Relaxed surfaces of Ba3SiO5 (I4/mcm)

Miller indices refer to the conventional cell with roughly a = 7.3 Å, c = 11.2 Å. A slab's termination, or an adsorbate's site, needn't be the most stable one. Unless it was free, the lattice is the bulk crystal's, which may come from another functional.

A (112) slab (18 Ba, 30 O and 6 Si atoms), relaxed in r2SCAN+rVV10:
54
Lattice="7.6094 0 0 0 10.2558 0 0 0 27.1659" pbc="T T F"
Ba 6.25 4.428 8.167
Ba 1.53 0.032 8.309
O 0.671 2.528 8.344
O 7.084 6.431 9.204
Ba 4.612 7.819 9.301
O 1.867 7.822 9.38
O 7.081 9.047 9.364
O 3.702 0.063 9.553
O 4.402 5.062 9.637
Si 0.289 7.699 9.811
Si 0.319 2.547 9.93
O 6.303 2.64 10.133
Ba 3.668 2.577 10.24
O 0.937 1.203 10.64
O 1.003 3.816 10.693
Ba 2.414 5.791 11.502
O 0.306 7.594 11.451
Ba 6.258 0.073 11.633
Ba 6.253 5.115 11.812
Ba 2.421 9.541 11.77
O 4.717 7.75 11.964
O 3.87 1.272 12.813
O 3.791 3.883 12.896
Ba 1.212 2.591 13.13
O 6.142 2.625 13.344
O 0.698 0 13.583
Si 4.524 2.576 13.566
O 0.698 5.128 13.583
Si 4.481 7.68 13.6
O 2.863 7.631 13.822
Ba 0.184 7.664 14.036
O 5.214 6.372 14.27
O 5.135 8.984 14.353
O 4.289 2.506 15.202
Ba 6.585 0.715 15.396
Ba 2.753 5.141 15.354
Ba 2.747 10.183 15.533
O 1.09 2.662 15.715
Ba 6.592 4.465 15.664
O 0.393 6.439 16.473
O 0.459 9.053 16.526
Ba 5.337 7.679 16.925
O 2.702 7.616 17.033
Si 1.077 7.709 17.236
Si 1.107 2.557 17.355
O 4.604 5.194 17.529
O 5.303 10.193 17.613
O 1.925 1.208 17.801
O 7.138 2.434 17.786
Ba 4.393 2.437 17.865
O 1.921 3.825 17.962
O 0.725 7.728 18.822
Ba 7.476 10.224 18.857
Ba 2.755 5.828 18.999

A (112) slab (18 Ba, 30 O and 6 Si atoms), relaxed in r2SCAN+rVV10 with the first 18 atoms held:
54
Lattice="7.6094 0 0 0 10.2558 0 0 0 26.1962" pbc="T T F"
O 3.646 2.564 11.689
Ba 2.077 0 11.951
Ba 5.882 0.702 11.951
Ba 5.882 4.425 11.951
Ba 2.077 5.128 11.951
O 0.508 2.564 12.214
O 7.232 6.379 13.183
O 7.232 9.004 13.183
Ba 4.627 7.692 13.326
O 1.959 7.692 13.538
O 4.154 0 13.845
Si 0.349 2.564 13.845
O 4.154 5.128 13.845
Si 0.349 7.692 13.845
O 6.348 2.564 14.153
Ba 3.68 2.564 14.364
O 1.075 1.251 14.508
O 1.075 3.876 14.508
O 7.457 7.692 7.989
Ba 1.507 5.899 8.109
Ba 1.507 9.485 8.109
O 3.814 7.692 8.31
Ba 5.31 5.252 8.39
Ba 5.31 10.131 8.39
O 2.967 1.219 9.435
O 2.967 3.908 9.435
Ba 0.491 2.564 9.636
O 5.312 2.564 9.583
O 7.426 0.039 9.734
O 7.426 5.089 9.734
Si 3.72 2.564 10.031
Si 3.711 7.692 9.956
O 2.111 7.692 10.274
O 4.482 6.38 10.56
Ba 7.1 7.692 10.648
O 4.482 9.003 10.56
O 0.203 7.692 15.465
O 4.647 7.692 15.816
Ba 6.353 5.213 15.914
Ba 2.501 5.845 15.925
Ba 2.501 9.539 15.925
Ba 6.353 10.171 15.914
O 3.891 1.271 16.946
O 3.891 3.857 16.946
Si 4.706 2.564 17.305
O 0.743 0.017 17.494
O 6.249 2.564 17.47
O 0.743 5.111 17.494
Si 4.646 7.692 17.516
Ba 1.185 2.564 17.652
O 3.035 7.692 17.817
O 5.504 6.401 17.974
O 5.504 8.983 17.974
Ba 0.263 7.692 18.378

A (100) slab (18 Ba, 30 O and 6 Si atoms), relaxed in r2SCAN+rVV10:
54
Lattice="7.2519 0 0 0 11.244 0 0 0 25.6845" pbc="T T F"
Ba 2.513 0 8.036
Ba 4.739 5.622 8.036
O 4.772 2.045 8.413
O 2.48 3.577 8.413
O 2.48 7.667 8.413
O 4.772 9.199 8.413
O 0.413 0 9.138
O 6.839 5.622 9.138
Ba 0 2.811 9.322
Si 3.626 2.811 9.279
Ba 0 8.433 9.322
Si 3.626 8.433 9.279
O 2.904 1.659 10.207
O 4.348 3.963 10.207
O 4.348 7.281 10.207
O 2.904 9.585 10.207
Ba 5.123 0 10.38
Ba 2.129 5.622 10.38
Ba 1.43 0 11.611
Ba 5.822 5.622 11.611
O 6.33 1.853 11.886
O 0.922 3.769 11.886
O 0.922 7.475 11.886
O 6.33 9.391 11.886
O 3.626 0 12.842
Si 0 2.811 12.842
Ba 3.626 2.811 12.842
O 3.626 5.622 12.842
Si 0 8.433 12.842
Ba 3.626 8.433 12.842
O 0.922 1.853 13.798
O 6.33 3.769 13.798
O 6.33 7.475 13.798
O 0.922 9.391 13.798
Ba 5.822 0 14.074
Ba 1.43 5.622 14.074
Ba 2.129 0 15.305
Ba 5.123 5.622 15.305
O 4.348 1.659 15.477
O 2.904 3.963 15.477
O 2.904 7.281 15.477
O 4.348 9.585 15.477
Ba 0 2.811 16.363
Si 3.626 2.811 16.405
Ba 0 8.433 16.363
Si 3.626 8.433 16.405
O 6.839 0 16.547
O 0.413 5.622 16.547
O 2.48 2.045 17.272
O 4.772 3.577 17.272
O 4.772 7.667 17.272
O 2.48 9.199 17.272
Ba 4.739 0 17.648
Ba 2.513 5.622 17.648

A (101) slab (24 Ba, 40 O and 8 Si atoms), relaxed in r2SCAN+rVV10 with the first 30 atoms held:
72
Lattice="7.6094 0 0 -0.698 12.7513 0 0 0 27.9887" pbc="T T F"
Ba 5.882 2.434 12.053
Ba 1.728 8.809 12.053
O 4.531 4.737 12.223
O 0.377 11.113 12.223
Ba 2.077 2.999 12.471
Si 3.805 6.186 12.471
Ba 5.533 9.374 12.471
Si -0.349 12.562 12.471
O 2.194 6.004 12.718
O 5.65 12.379 12.718
Ba 7.136 5.878 12.888
Ba 2.982 12.254 12.888
O 1.075 0.473 13.783
O 4.531 6.849 13.783
O 4.154 1.873 13.994
O 0 8.249 13.994
O 7.232 3.273 14.205
O 3.079 9.649 14.205
Ba 4.627 4.244 15.101
Ba 0.473 10.619 15.101
O 1.959 4.118 15.27
O 5.415 10.494 15.27
Ba 6.231 0.747 15.518
Si 0.349 3.935 15.518
Ba 2.077 7.123 15.518
Si 3.805 10.311 15.518
O 7.232 5.384 15.765
O 3.079 11.76 15.765
Ba 2.426 1.312 15.935
Ba 5.882 7.688 15.935
O 6.86 12.656 8.276
O 6.298 7.293 8.527
O 3.042 0.986 8.581
Ba 0.521 2.127 8.692
Ba 3.977 8.743 9.03
O 1.157 8.495 9.134
O 5.336 2.394 9.279
Ba 1.005 11.479 9.406
Si 3.736 2.078 9.544
Si -0.439 8.266 9.504
O 2.919 3.52 9.585
Ba 5.407 5.083 9.635
O 6.364 9.678 9.748
Ba 5.003 12.31 9.711
Ba 1.602 5.752 9.851
O -0.07 4.275 10.744
O 3.468 10.405 10.752
O -0.367 7.475 10.962
O 3.714 1.41 11.064
O 3.932 7.092 11.093
O 0.501 0.81 11.177
O 3.653 9.312 16.811
O 0.221 3.029 16.896
O 0.44 8.712 16.925
O 4.521 2.646 17.027
O 4.223 5.847 17.244
O -0.013 12.468 17.236
Ba 2.552 4.37 18.137
O 5.399 0.444 18.241
Ba 6.062 10.563 18.278
Ba 6.356 5.039 18.354
O 1.235 6.601 18.404
Si 0.418 8.044 18.444
Si 4.593 1.855 18.484
Ba 2.45 11.394 18.583
O 6.427 7.728 18.71
O 2.997 1.626 18.855
Ba 0.177 1.378 18.958
Ba 3.633 7.995 19.297
O 1.112 9.136 19.408
O 5.465 2.829 19.462
O 4.205 10.217 19.712
